Relaxed structures: P63/mmc Co(10-11) on P-3m1 MgBe2N2(10-11)

3 cells of Co(10-11) on 2 of MgBe2N2(10-11), with [01-1-1] along [2-1-1-3]; the film is strained by +2.2% and −3.1% in the plane and +0.5% along its normal. The learned potential PET-MAD placed the film on the substrate, for up to three pairs of terminations. DFT then relaxed up to 6 Å on each side of the interface, with the rest of the substrate held and the rest of the film rigid, and the same atoms of each slab alone.

The interface (28 Be, 42 Co, 14 Mg and 28 N atoms), relaxed in r2SCAN+rVV10:
112
Lattice="1.4686 5.6574 0 -5.8744 0 0 0 0 43.2" pbc="T T F"
Be -2.939 2.039 7.598
Be -0.002 2.039 7.598
N -4.407 2.82 7.89
N -1.469 2.82 7.89
Mg -2.937 4.514 7.968
Mg 0 4.514 7.968
N -2.938 0.463 8.2
N -0.001 0.463 8.2
Be -4.407 1.197 8.745
Be -1.47 1.197 8.745
Be -4.406 3.164 9.639
Be -1.469 3.164 9.639
N -2.938 3.962 10.177
N 0 3.962 10.177
Mg -4.406 5.593 10.313
Mg -1.469 5.593 10.313
N -4.406 1.577 10.461
N -1.469 1.577 10.461
Be -2.938 2.381 10.983
Be 0 2.381 10.983
Be -2.937 4.302 11.902
Be 0 4.302 11.902
N -4.406 5.111 12.444
N -1.469 5.111 12.444
Mg -4.406 1.083 12.574
Mg -1.469 1.083 12.574
N -2.937 2.712 12.703
N 0 2.712 12.703
Be -4.406 3.521 13.245
Be -1.469 3.521 13.245
Be -4.406 5.446 14.174
Be -1.469 5.446 14.174
N -4.406 0.598 14.716
N -1.469 0.598 14.716
Mg -2.937 2.226 14.846
Mg 0 2.226 14.846
N -4.406 3.855 14.975
N -1.469 3.855 14.975
Be -2.937 4.665 15.517
Be 0 4.665 15.517
Be -4.406 0.932 16.447
Be -1.469 0.932 16.447
N -2.937 1.741 16.988
N 0 1.741 16.988
Mg -4.406 3.37 17.118
Mg -1.469 3.37 17.118
N -2.937 4.999 17.247
N 0 4.999 17.247
Be -2.937 0.151 17.789
Be 0 0.151 17.789
Be -2.946 2.087 18.717
Be -0.009 2.088 18.717
N -4.416 2.904 19.251
N -1.48 2.902 19.253
Mg -2.946 4.545 19.391
Mg -0.013 4.548 19.39
N -2.949 0.512 19.525
N -0.011 0.51 19.523
Be -4.419 1.311 20.05
Be -1.483 1.311 20.051
Be -4.432 3.278 20.967
Be -1.481 3.281 20.97
N -2.957 4.035 21.529
N -0.023 4.058 21.515
N -4.435 1.706 21.767
N -1.485 1.709 21.77
Mg -1.485 5.644 21.792
Mg 1.442 5.651 21.751
Be -2.971 2.442 22.16
Be -0.013 2.492 22.196
Co -2.925 4.11 23.749
Co -1.489 1.897 23.912
Co -0.082 4.238 23.942
Co -4.466 2.232 24.073
Co -5.674 0.29 24.331
Co -3.185 0.296 24.444
Co -4.324 4.042 25.804
Co -1.394 0.289 25.946
Co -2.829 2.253 25.858
Co -0.275 2.512 25.934
Co -1.766 4.352 26.07
Co -4.673 0.676 26.309
Co -2.873 0.579 27.806
Co -4.373 2.504 27.765
Co 0.02 4.32 27.752
Co -1.881 2.836 28.024
Co -3.36 4.717 28.047
Co -0.419 0.972 28.069
Co -4.442 0.876 29.65
Co -0.036 2.762 29.65
Co -1.505 4.647 29.65
Co -2.007 1.243 29.966
Co -3.476 3.129 29.966
Co 0.93 5.014 29.966
Co -0.115 1.192 31.544
Co -1.584 3.078 31.544
Co -3.053 4.964 31.544
Co -3.555 1.559 31.86
Co 0.851 3.445 31.86
Co -0.618 5.33 31.86
Co -1.663 1.508 33.438
Co -3.132 3.394 33.438
Co 1.274 5.279 33.438
Co -5.103 1.875 33.754
Co -0.697 3.761 33.754
Co -2.166 5.646 33.754
Co -3.211 1.824 35.332
Co -4.68 3.71 35.332
Co -0.274 5.595 35.332
Co -5.183 0.305 35.648
Co -0.777 2.191 35.648
Co -2.246 4.077 35.648

The slab of P-3m1 MgBe2N2(10-11) alone (28 Be, 14 Mg and 28 N atoms), relaxed in r2SCAN+rVV10:
70
Lattice="1.4686 5.6574 0 -5.8744 0 0 0 0 28" pbc="T T F"
Be -2.939 2.039 6.75
Be -0.002 2.039 6.75
N -4.407 2.82 7.043
N -1.469 2.82 7.043
Mg -2.937 4.514 7.121
Mg 0 4.514 7.121
N -2.938 0.463 7.353
N -0.001 0.463 7.353
Be -4.407 1.197 7.898
Be -1.47 1.197 7.898
Be -4.406 3.164 8.792
Be -1.469 3.164 8.792
N -2.938 3.962 9.33
N 0 3.962 9.33
Mg -4.406 5.593 9.466
Mg -1.469 5.593 9.466
N -4.406 1.577 9.614
N -1.469 1.577 9.614
Be -2.938 2.381 10.136
Be 0 2.381 10.136
Be -2.937 4.302 11.055
Be 0 4.302 11.055
N -4.406 5.111 11.597
N -1.469 5.111 11.597
Mg -4.406 1.083 11.726
Mg -1.469 1.083 11.726
N -2.937 2.712 11.856
N 0 2.712 11.856
Be -4.406 3.521 12.398
Be -1.469 3.521 12.398
Be -4.406 5.446 13.327
Be -1.469 5.446 13.327
N -4.406 0.598 13.869
N -1.469 0.598 13.869
Mg -2.937 2.226 13.998
Mg 0 2.226 13.998
N -4.406 3.855 14.128
N -1.469 3.855 14.128
Be -2.937 4.665 14.67
Be 0 4.665 14.67
Be -4.406 0.932 15.599
Be -1.469 0.932 15.599
N -2.937 1.741 16.141
N 0 1.741 16.141
Mg -4.406 3.37 16.27
Mg -1.469 3.37 16.27
N -2.937 4.999 16.4
N 0 4.999 16.4
Be -2.937 0.151 16.942
Be 0 0.151 16.942
Be -2.937 2.072 17.869
Be 0 2.072 17.869
N -4.406 2.875 18.404
N -1.469 2.875 18.404
Mg -2.937 4.519 18.537
Mg 0 4.519 18.537
N -2.937 0.489 18.68
N 0 0.489 18.68
Be -4.406 1.288 19.211
Be -1.469 1.288 19.211
Be -4.406 3.261 20.116
Be -1.469 3.261 20.116
N -2.937 3.997 20.665
N 0 3.997 20.665
Mg -4.406 5.598 20.886
Mg -1.469 5.598 20.886
N -4.406 1.635 20.976
N -1.469 1.635 20.976
Be -2.937 2.419 21.258
Be 0 2.419 21.258

The strained slab of P63/mmc Co(10-11) alone (42 Co atoms), relaxed in r2SCAN+rVV10:
42
Lattice="1.4686 5.6574 0 -5.8744 0 0 0 0 25.6" pbc="T T F"
Co -5.732 0.222 7.003
Co -1.326 2.108 7.003
Co -2.795 3.994 7.003
Co -3.227 0.655 7.246
Co -4.696 2.541 7.246
Co -0.29 4.427 7.246
Co -1.437 0.524 8.872
Co -2.905 2.41 8.872
Co -4.374 4.296 8.872
Co -4.838 0.92 9.121
Co -0.432 2.806 9.121
Co -1.9 4.692 9.121
Co -2.996 0.83 10.752
Co -4.465 2.715 10.752
Co -0.059 4.601 10.752
Co -0.517 1.23 11.046
Co -1.986 3.116 11.046
Co -3.455 5.002 11.046
Co -4.521 1.162 12.642
Co -0.116 3.048 12.642
Co -1.584 4.933 12.642
Co -2.087 1.529 12.958
Co -3.555 3.414 12.958
Co 0.85 5.3 12.958
Co -0.195 1.478 14.536
Co -1.664 3.363 14.536
Co -3.132 5.249 14.536
Co -3.635 1.845 14.852
Co 0.771 3.73 14.852
Co -0.698 5.616 14.852
Co -1.743 1.794 16.43
Co -3.212 3.679 16.43
Co 1.194 5.565 16.43
Co -3.714 0.275 16.746
Co -5.183 2.161 16.746
Co -0.777 4.046 16.746
Co -1.822 0.224 18.324
Co -3.291 2.11 18.324
Co -4.76 3.995 18.324
Co -5.262 0.591 18.64
Co -0.857 2.477 18.64
Co -2.325 4.362 18.64
